Relaxed point defects in SiC (P63mc)

Each is one defect in a periodic cell, named by the atoms that it adds and removes. Nearby atoms may have rearranged, and its site needn't be the most stable one. Unless it was free, the lattice is the bulk crystal's, which may come from another functional.

O in place of one Si atom (C54OSi53, charge -1, atomic moments summing to 0.6 μB), loosely relaxed in HSE06:
108
Lattice="9.2355 0 0 4.6177 7.9982 0 0 0 15.1058" pbc="T T T"
Si 9.215 5.319 0.003
Si 12.271 5.344 0.001
Si 10.764 7.954 0
O 0.324 0.185 0.342
C 3.12 1.801 0.625
C 6.166 1.755 0.622
C 7.674 4.429 0.626
C 10.741 4.398 0.622
C 4.603 4.463 0.622
C 9.181 7.101 0.622
C 9.375 1.672 0.675
C 12.107 6.991 0.67
C 6.14 7.283 0.675
Si 3.089 1.784 2.515
Si 6.164 1.767 2.506
Si 9.252 1.764 2.549
Si 7.686 4.437 2.513
Si 10.763 4.443 2.508
Si 4.613 4.456 2.506
Si 6.155 7.132 2.549
Si 9.229 7.1 2.508
Si 12.293 7.099 2.464
C 4.624 0.886 3.14
C 7.702 0.88 3.137
C 3.079 3.563 3.14
C 6.149 3.552 3.138
C 9.229 3.552 3.147
C 4.612 6.233 3.136
C 7.69 6.218 3.148
C 1.559 0.901 3.179
C 10.759 6.213 3.162
Si 1.548 0.896 5.049
Si 4.621 0.888 5.026
Si 7.697 0.884 5.02
Si 3.078 3.562 5.026
Si 6.155 3.556 5.023
Si 9.231 3.557 5.03
Si 4.612 6.228 5.02
Si 7.694 6.219 5.03
Si 10.765 6.218 5.027
C 0.005 0.007 5.659
C 3.088 0.002 5.662
C 6.16 0.002 5.655
C 4.619 2.671 5.654
C 7.695 2.667 5.653
C 10.779 2.678 5.662
C 6.154 5.336 5.653
C 9.231 5.333 5.661
C 12.314 5.339 5.655
Si 6.155 -0.001 7.545
Si 9.233 0.001 7.549
Si 4.615 2.667 7.548
Si 7.692 2.665 7.546
Si 6.152 5.333 7.546
Si 9.229 5.331 7.542
Si 12.311 5.335 7.546
Si 10.772 2.672 7.551
Si 7.698 7.997 7.551
C 1.537 0.889 8.176
C 4.615 0.887 8.181
C 7.69 0.886 8.18
C 3.075 3.555 8.181
C 6.151 3.553 8.181
C 9.227 3.556 8.174
C 4.611 6.219 8.18
C 7.692 6.214 8.174
C 10.764 6.216 8.171
Si 1.532 0.885 10.066
Si 4.611 0.882 10.072
Si 7.69 0.878 10.073
Si 6.147 3.55 10.075
Si 3.07 3.553 10.072
Si 9.224 3.555 10.062
Si 4.606 6.222 10.073
Si 7.691 6.211 10.062
Si 10.759 6.213 10.061
C 3.071 1.773 10.692
C 6.148 1.768 10.696
C 9.227 1.786 10.67
C 4.606 4.44 10.696
C 7.682 4.434 10.701
C 10.758 4.435 10.691
C 6.161 7.097 10.671
C 9.22 7.099 10.691
C 12.283 7.091 10.682
Si 3.071 1.772 12.585
Si 6.148 1.758 12.593
Si 9.228 1.766 12.57
Si 4.598 4.444 12.593
Si 7.679 4.432 12.602
Si 10.758 4.431 12.588
Si 6.145 7.107 12.57
Si 9.217 7.1 12.588
Si 12.287 7.093 12.602
C 13.827 7.98 12.96
C 7.691 2.642 13.208
C 10.763 2.648 13.203
C 4.611 2.66 13.204
C 6.137 5.335 13.209
C 9.215 5.317 13.208
C 12.285 5.308 13.205
C 7.678 7.994 13.203
C 10.742 7.982 13.206
Si 3.08 0.033 15.098
Si 1.569 2.648 15.098
Si 7.731 2.576 15.102
Si 4.646 2.681 15.101
Si 6.1 5.405 15.102

O in place of one Si atom (C54OSi53, charge -2), loosely relaxed in HSE06:
108
Lattice="9.2355 0 0 4.6177 7.9982 0 0 0 15.1058" pbc="T T T"
Si 9.208 5.314 -0.001
O 0.25 0.143 0.629
C 3.111 1.796 0.62
C 6.16 1.751 0.617
C 7.666 4.424 0.622
C 10.727 4.382 0.615
C 4.597 4.461 0.615
C 9.159 7.096 0.615
C 9.36 1.689 0.688
C 12.063 6.967 0.685
C 6.149 7.261 0.688
Si 3.087 1.783 2.506
Si 6.164 1.765 2.496
Si 9.254 1.771 2.549
Si 7.686 4.437 2.506
Si 10.757 4.445 2.499
Si 4.61 4.457 2.496
Si 6.162 7.13 2.548
Si 9.229 7.093 2.498
Si 12.291 7.097 2.45
C 4.623 0.883 3.134
C 7.702 0.882 3.135
C 3.076 3.564 3.135
C 6.147 3.551 3.134
C 4.614 6.232 3.134
C 1.562 0.903 3.18
C 9.227 3.557 3.158
C 7.694 6.214 3.157
C 10.758 6.212 3.17
Si 1.55 0.898 5.044
Si 4.622 0.888 5.018
Si 7.698 0.886 5.014
Si 3.078 3.563 5.019
Si 6.155 3.556 5.017
Si 9.232 3.562 5.032
Si 4.613 6.227 5.013
Si 7.698 6.218 5.031
Si 10.763 6.216 5.026
C 4.619 2.671 5.649
C 0.007 0.008 5.654
C 3.09 0.003 5.659
C 6.161 0.003 5.652
C 7.695 2.668 5.652
C 10.78 2.68 5.66
C 6.155 5.336 5.651
C 9.232 5.333 5.665
C 12.316 5.339 5.652
Si 6.159 0 7.543
Si 9.236 0.002 7.547
Si 4.617 2.668 7.544
Si 7.695 2.666 7.545
Si 10.774 2.672 7.549
Si 6.154 5.334 7.545
Si 9.233 5.333 7.542
Si 12.313 5.337 7.544
Si 7.7 7.997 7.548
C 1.541 0.891 8.171
C 4.618 0.889 8.176
C 7.693 0.888 8.175
C 3.077 3.557 8.177
C 6.153 3.554 8.178
C 9.23 3.56 8.167
C 4.614 6.221 8.175
C 7.697 6.216 8.167
C 10.767 6.218 8.166
Si 1.528 0.883 10.069
Si 4.616 0.884 10.071
Si 7.701 0.879 10.076
Si 3.073 3.557 10.072
Si 6.152 3.552 10.076
Si 9.227 3.556 10.06
Si 4.611 6.231 10.076
Si 7.693 6.214 10.059
Si 10.768 6.218 10.062
C 3.074 1.774 10.683
C 6.152 1.77 10.692
C 9.229 1.799 10.658
C 4.61 4.443 10.691
C 7.687 4.438 10.694
C 10.763 4.439 10.685
C 6.173 7.093 10.658
C 9.226 7.1 10.684
C 12.285 7.093 10.675
Si 9.235 1.715 12.577
Si 3.071 1.773 12.58
Si 6.157 1.758 12.594
Si 7.679 4.431 12.598
Si 10.765 4.434 12.586
Si 4.602 4.452 12.593
Si 6.105 7.139 12.577
Si 9.224 7.103 12.586
Si 12.345 7.127 12.61
C 13.846 7.992 13.024
C 7.697 2.643 13.201
C 1.532 2.652 13.192
C 4.614 2.662 13.199
C 6.14 5.34 13.2
C 9.216 5.318 13.204
C 12.291 5.318 13.2
C 7.683 7.997 13.191
C 10.752 7.982 13.2
Si 3.062 0.031 15.083
Si 1.557 2.633 15.084
Si 7.731 2.568 15.093
Si 4.638 2.678 15.095
Si 12.258 5.346 15.104
Si 6.094 5.409 15.092
Si 10.759 7.943 15.103
